Relaxed surfaces of TaHf2GaO8 (I-42m)

Miller indices refer to the conventional cell with roughly a = 5.0 Å, c = 10.1 Å. A slab's termination, or an adsorbate's site, needn't be the most stable one. Unless it was free, the lattice is the bulk crystal's, which may come from another functional.

A (001) slab (2 Ga, 4 Hf, 16 O and 2 Ta atoms), relaxed in PBEsol with the first 8 atoms held:
24
Lattice="4.9696 0 0 0 4.9696 0 0 0 24.5073" pbc="T T F"
Hf 2.485 0 10.958
Hf 0 2.485 10.958
O 3.986 0.984 11.911
O 0.984 3.986 11.911
O 1.334 1.334 12.596
O 3.636 3.636 12.596
Ta 0 0 13.506
Ga 2.485 2.485 13.506
O 1.318 1.318 7.505
O 3.651 3.651 7.505
Ga 0 0 8.137
Ta 2.485 2.485 8.459
O 3.842 1.127 9.134
O 1.127 3.842 9.134
O 1.53 1.53 10.08
O 3.44 3.44 10.08
O 3.659 1.31 14.368
O 1.31 3.659 14.368
O 1.029 1.029 15.167
O 3.94 3.94 15.167
Hf 2.485 0 16.065
Hf 0 2.485 16.065
O 3.634 1.336 17.014
O 1.336 3.634 17.014

A (100) slab (5 Ga, 10 Hf, 40 O and 5 Ta atoms), relaxed in PBEsol:
60
Lattice="4.9696 0 0 0 10.1919 0 0 0 27.2409" pbc="T T F"
O 3.78 0.955 7.567
O 1.19 9.237 7.567
O 3.864 3.871 7.751
O 1.105 6.321 7.751
Ta 0 0 8.641
Hf 2.881 2.459 8.649
Ga 0 5.096 8.568
Hf 2.089 7.733 8.649
O 1.019 1.616 9.266
O 3.95 8.576 9.266
O 1.167 4.204 9.786
O 3.803 5.988 9.786
O 3.702 0.985 10.102
O 1.267 9.207 10.102
O 3.453 3.431 10.289
O 1.517 6.761 10.289
Ga 2.485 0 11.134
Hf 0.069 2.527 11.129
Ta 2.485 5.096 11.1
Hf 4.9 7.665 11.129
O 1.488 3.53 12.137
O 3.481 6.662 12.137
O 1.283 0.936 12.166
O 3.686 9.256 12.166
O 3.826 4.163 12.487
O 1.144 6.029 12.487
O 3.982 1.575 12.691
O 0.988 8.617 12.691
Ta 0 0 13.62
Hf 2.485 2.613 13.62
Ga 0 5.096 13.62
Hf 2.485 7.579 13.62
O 0.988 1.575 14.55
O 3.982 8.617 14.55
O 1.144 4.163 14.754
O 3.826 6.029 14.754
O 3.686 0.936 15.075
O 3.481 3.53 15.104
O 1.488 6.662 15.104
O 1.283 9.256 15.075
Ga 2.485 0 16.107
Hf 4.9 2.527 16.112
Ta 2.485 5.096 16.14
Hf 0.069 7.665 16.112
O 1.517 3.431 16.951
O 3.453 6.761 16.951
O 1.267 0.985 17.139
O 3.702 9.207 17.139
O 3.803 4.204 17.455
O 1.167 5.988 17.455
O 3.95 1.616 17.975
O 1.019 8.576 17.975
Ta 0 0 18.6
Hf 2.089 2.459 18.592
Hf 2.881 7.733 18.592
Ga 0 5.096 18.673
O 1.105 3.871 19.49
O 3.864 6.321 19.49
O 1.19 0.955 19.674
O 3.78 9.237 19.674

A (112) slab (4 Ga, 8 Hf, 32 O and 4 Ta atoms), relaxed in PBEsol with the first 20 atoms held:
48
Lattice="6.1901 0 0 0 7.0281 0 0 0 25.6204" pbc="T T F"
O 4.303 0 11.058
Ta 2.2 0 11.298
Hf 5.295 1.757 11.298
Ga 2.2 3.514 11.298
Hf 5.295 5.271 11.298
O 2.949 1.886 11.815
O 2.949 5.142 11.815
O 0.527 3.514 12.121
O 0.38 0 12.335
O 2.723 0 13.349
O 5.083 2.122 13.286
O 5.083 4.906 13.286
O 2.308 3.514 13.951
Ga 0.205 0 14.191
Hf 3.3 1.757 14.191
Ta 0.205 3.514 14.191
Hf 3.3 5.271 14.191
O 0.954 1.628 14.707
O 0.954 5.401 14.707
O 4.723 0 15.014
O 2.972 2.179 7.519
O 2.972 4.849 7.519
O 0.572 0 7.577
O 0.009 3.514 7.849
Hf 1.12 1.751 8.374
Ta 4.035 3.514 8.427
Hf 1.12 5.277 8.374
Ga 4.272 0 8.682
O 5.018 1.615 8.964
O 5.018 5.413 8.964
O 2.54 0 9.255
O 2.226 3.514 9.466
O 0.897 1.384 10.384
O 4.637 3.514 10.449
O 0.897 5.644 10.384
O 4.527 3.514 15.23
O 0.655 3.514 16.132
O 3.06 1.352 16.183
O 3.06 5.676 16.183
Hf 1.316 1.855 16.997
Hf 1.316 5.173 16.997
Ta 4.506 0 17.128
Ga 4.325 3.514 17.136
O 0.532 0 17.225
O 5.29 1.915 17.502
O 5.29 5.113 17.502
O 2.481 3.514 17.803
O 3.287 0 18.429

A (103) slab (8 Ga, 16 Hf, 64 O and 8 Ta atoms), relaxed in PBEsol with the first 30 atoms held:
96
Lattice="9.3654 0 0 2.637 9.583 0 0 0 26.2184" pbc="T T F"
O 8.067 1.551 11.705
O 4.953 2.408 11.709
Ta 6.864 3.265 11.707
O 9.386 6.342 11.705
O 6.272 7.199 11.709
Ta 8.183 8.057 11.707
Hf 0.863 2.34 12.408
Hf 2.181 7.131 12.408
O 8.776 3.76 12.468
O 10.095 8.551 12.468
O 2.563 3.428 12.64
O 3.882 8.22 12.64
O 2.511 0.693 13.008
O 3.829 5.484 13.008
Ga 4.227 1.414 13.109
Ga 5.546 6.205 13.109
O 6.651 4.708 13.211
O 7.97 9.499 13.211
O 6.687 2.294 13.578
O 8.006 7.085 13.578
Hf 7.591 0.488 13.81
O 9.566 0.965 13.751
Hf 8.91 5.28 13.81
O 10.884 5.757 13.751
O 4.111 2.639 14.51
O 0.998 3.496 14.513
Ta 2.909 4.354 14.511
O 5.43 7.431 14.51
O 2.316 8.288 14.513
Ta 4.227 9.145 14.511
O 6.769 7.299 7.437
O 5.994 2.284 7.609
O 2.346 0.873 7.903
O 9.745 3.288 7.857
O 6.924 4.819 7.906
O 10.822 8.059 7.852
Ga 5.914 8.869 7.887
O 7.678 9.492 8.083
Hf 7.653 3.062 8.364
O 3.902 5.949 8.386
Hf 8.758 7.759 8.378
Ta 1.36 2.152 8.941
O 10.08 6.064 8.942
O 8.908 1.308 8.964
Hf 5.964 6.042 9.019
Ta 2.471 6.978 9.017
Hf 4.966 1.601 9.116
O 4.969 8.048 9.303
O 3.359 2.832 9.363
O 7.717 6.949 9.854
O 6.625 2.183 9.968
O 9.288 8.829 10.09
O 7.939 4.103 10.205
Ga 8.183 0.301 10.316
Ga 9.497 5.058 10.377
O 1.254 3.557 10.485
O 2.562 8.336 10.457
O 5.455 4.672 10.632
O 1.416 1.109 10.735
O 2.597 5.884 10.772
O 6.937 9.516 10.836
Hf 3.534 4.075 11.001
Hf 5.029 8.93 11.12
Hf 7.414 8.255 15.103
Hf 6.163 3.335 15.234
O 3.445 0.154 15.404
O 7.843 4.469 15.423
O 9.177 9.26 15.502
O 4.79 4.821 15.565
O 7.893 1.731 15.744
O 9.189 6.521 15.715
Ga 9.607 2.494 15.898
Ga 10.923 7.261 15.862
O 2.407 5.642 16.033
O 1.091 0.835 16.126
O 2.543 3.32 16.244
O 4.059 7.985 16.353
O 5.692 2.12 16.851
O 7.058 7.372 16.92
Hf 3.667 1.938 17.054
Ta 8.395 5.406 17.185
Hf 5.011 6.254 17.226
Ta 7.153 0.536 17.275
O 9.48 3.727 17.259
O 10.957 8.46 17.25
O 6.64 5.068 17.805
Hf 3.574 9.225 17.809
Hf 2.083 4.565 17.868
O 2.816 0.502 18.126
O 8.658 0.966 18.31
Ga 6.64 8.64 18.302
O 8.311 9.45 18.294
O 3.575 5.733 18.365
O 9.737 5.828 18.398
O 3.109 3.037 18.585
O 5.08 7.754 18.745
